Relaxed point defects in YZr15N13O12 (R3)

Each is one defect in a periodic cell, named by the atoms that it adds and removes. Nearby atoms may have rearranged, and its site needn't be the most stable one. Unless it was free, the lattice is the bulk crystal's, which may come from another functional.

One N vacancy (N25O24Y2Zr30), relaxed in r2SCAN:
81
Lattice="7.2768 4.2013 -5.7772 -7.2768 4.2013 -5.7772 0 8.4026 5.7772" pbc="T T T"
Y 0 8.403 -11.411
Zr -0.303 6.298 -8.52
Zr 1.974 9.192 -8.52
Zr -1.671 9.718 -8.52
O 1.753 7 -8.158
O -2.091 7.586 -8.158
O 0.338 10.622 -8.158
N -3.498 5.936 -6.509
N 3.885 6.607 -6.509
N -0.387 12.665 -6.509
O -0.251 6.452 -6.306
O 1.815 9.161 -6.306
O -1.564 9.595 -6.306
Zr 3.804 4.35 -5.959
Zr 1.96 7.008 -5.952
Zr -5.411 7.134 -5.959
Zr -2.188 7.402 -5.952
Zr 0.228 10.798 -5.952
Zr 1.607 13.723 -5.959
Zr 0.01 4.27 -5.819
Zr -3.584 10.46 -5.819
Zr 3.574 10.477 -5.819
N 1.95 5.029 -5.16
N -3.896 8.401 -5.16
N 1.947 11.778 -5.16
O 5.421 5.108 -4.789
O -5.564 5.355 -4.789
O 0.143 14.745 -4.789
O -1.678 7.279 -3.879
O 1.812 7.511 -3.879
O -0.134 10.418 -3.879
N -0.389 4.266 -3.63
N 3.777 10.134 -3.63
N -3.388 10.808 -3.63
N -3.387 4.16 -3.53
N 5.367 7.59 -3.53
N -1.98 13.457 -3.53
Zr 0.235 2.414 -3.072
Zr 1.635 5.317 -3.072
Zr -3.49 8.529 -3.072
Zr -5.304 11.193 -3.072
Zr 1.854 11.361 -3.072
Zr 5.069 11.601 -3.072
Zr -1.95 5.478 -2.711
Zr 3.508 8.176 -2.711
Zr -1.558 11.554 -2.711
Y 0 8.403 -2.645
N 1.962 3.373 -2.268
N -5.337 9.218 -2.268
N 3.375 12.617 -2.268
N 3.48 5.983 -2.166
N -3.835 6.598 -2.166
N 0.355 12.626 -2.166
O 0.145 6.252 -1.95
O -1.935 9.352 -1.95
O 1.79 9.603 -1.95
O -0.128 2.012 -1.005
O 5.599 11.488 -1.005
O -5.471 11.709 -1.005
N -1.966 5.087 -0.626
N 3.854 8.358 -0.626
N -1.888 11.763 -0.626
N 0 8.403 -0.365
Zr -0.3 6.372 0.119
Zr 1.908 9.158 0.119
Zr -1.608 9.677 0.119
Zr -1.544 3.181 0.175
Zr 5.294 9.676 0.175
Zr -3.75 12.35 0.175
O 1.792 6.885 0.56
O -2.21 7.61 0.56
O 0.419 10.713 0.56
N 0.366 4.173 0.731
N -3.846 10.201 0.731
N 3.48 10.834 0.731
O -0.274 6.433 2.342
O 1.842 9.15 2.342
O -1.568 9.625 2.342
Zr -0.001 4.26 2.822
Zr -3.587 10.475 2.822
Zr 3.588 10.473 2.822
